Relaxed surfaces of EuRh6Sb4 (P-6m2)

Miller indices refer to the conventional cell with roughly a = 7.6 Å, c = 4.1 Å. A slab's termination, or an adsorbate's site, needn't be the most stable one. Unless it was free, the lattice is the bulk crystal's, which may come from another functional.

A (0001) slab with N added as an adsorbate (2 Eu, 1 N, 12 Rh and 8 Sb atoms, net moment 0.2 μB), relaxed in RPBE with the first 11 atoms held:
23
Lattice="7.6961 0 0 -3.8481 6.665 0 0 0 21.5944" pbc="T T F"
Sb 0 2.573 6.401
Sb -1.62 5.379 6.401
Sb 1.62 5.379 6.401
Rh 2.258 1.304 6.71
Rh 5.438 1.304 6.71
Rh 3.848 4.057 6.71
Eu 0 0 8.525
Sb 3.848 2.222 8.525
Rh -1.513 3.57 8.525
Rh 1.513 3.57 8.525
Rh 0 6.191 8.525
Sb 0 2.487 10.503
Sb -1.694 5.421 10.503
Sb 1.694 5.421 10.503
Rh 2.361 1.363 10.698
Rh 5.335 1.363 10.698
Rh 3.848 3.939 10.698
Rh -1.403 3.634 12.486
Rh 1.403 3.634 12.486
Rh 0 6.063 12.486
Eu 0 0 12.685
Sb 3.848 2.222 12.823
N 0 4.443 13.541

A (0001) slab with O added as an adsorbate (2 Eu, 1 O, 12 Rh and 8 Sb atoms, net moment 0.2 μB), relaxed in RPBE with the first 11 atoms held:
23
Lattice="7.6961 0 0 -3.8481 6.665 0 0 0 21.5944" pbc="T T F"
Sb 0 2.573 6.401
Sb -1.62 5.379 6.401
Sb 1.62 5.379 6.401
Rh 2.258 1.304 6.71
Rh 5.438 1.304 6.71
Rh 3.848 4.057 6.71
Eu 0 0 8.525
Sb 3.848 2.222 8.525
Rh -1.513 3.57 8.525
Rh 1.513 3.57 8.525
Rh 0 6.191 8.525
Sb 0 2.485 10.516
Sb -1.696 5.423 10.516
Sb 1.696 5.423 10.516
Rh 2.369 1.368 10.672
Rh 5.327 1.368 10.672
Rh 3.848 3.93 10.672
Rh -1.426 3.62 12.467
Rh 1.426 3.62 12.467
Rh 0 6.09 12.467
Eu 0 0 12.697
Sb 3.848 2.222 12.811
O 0 4.443 13.681

A (0001) slab with O added as an adsorbate (2 Eu, 1 O, 12 Rh and 8 Sb atoms), relaxed in RPBE with the first 11 atoms held:
23
Lattice="7.6961 0 0 -3.8481 6.665 0 0 0 21.5944" pbc="T T F"
Sb 0 2.573 6.401
Sb -1.62 5.379 6.401
Sb 1.62 5.379 6.401
Rh 2.258 1.304 6.71
Rh 5.438 1.304 6.71
Rh 3.848 4.057 6.71
Eu 0 0 8.525
Sb 3.848 2.222 8.525
Rh -1.513 3.57 8.525
Rh 1.513 3.57 8.525
Rh 0 6.191 8.525
Sb -1.655 5.399 10.422
Rh 2.325 1.363 10.599
Sb -0.034 2.484 10.612
Rh 3.83 3.97 10.599
Sb 1.68 5.453 10.612
Rh 5.291 1.389 10.666
Rh 1.482 3.588 12.395
Rh -1.58 3.694 12.453
Rh -0.141 6.186 12.453
Sb 3.804 2.247 12.725
Eu -3.37 6.389 12.943
O -1.557 5.342 13.712

A (0001) slab (2 Eu, 12 Rh and 8 Sb atoms, net moment 0.2 μB), relaxed in RPBE with the first 11 atoms held:
22
Lattice="7.6961 0 0 -3.8481 6.665 0 0 0 21.5944" pbc="T T F"
Sb 0 2.573 6.401
Sb -1.62 5.379 6.401
Sb 1.62 5.379 6.401
Rh 2.258 1.304 6.71
Rh 5.438 1.304 6.71
Rh 3.848 4.057 6.71
Eu 0 0 8.525
Sb 3.848 2.222 8.525
Rh -1.513 3.57 8.525
Rh 1.513 3.57 8.525
Rh 0 6.191 8.525
Sb 0 2.526 10.537
Sb -1.666 5.405 10.539
Sb 1.661 5.402 10.537
Rh 2.353 1.36 10.628
Rh 5.345 1.357 10.628
Rh 3.847 3.947 10.628
Rh -1.46 3.6 12.409
Rh 1.463 3.599 12.411
Rh 0 6.13 12.409
Eu 7.685 0.007 12.672
Sb 3.85 2.221 12.708
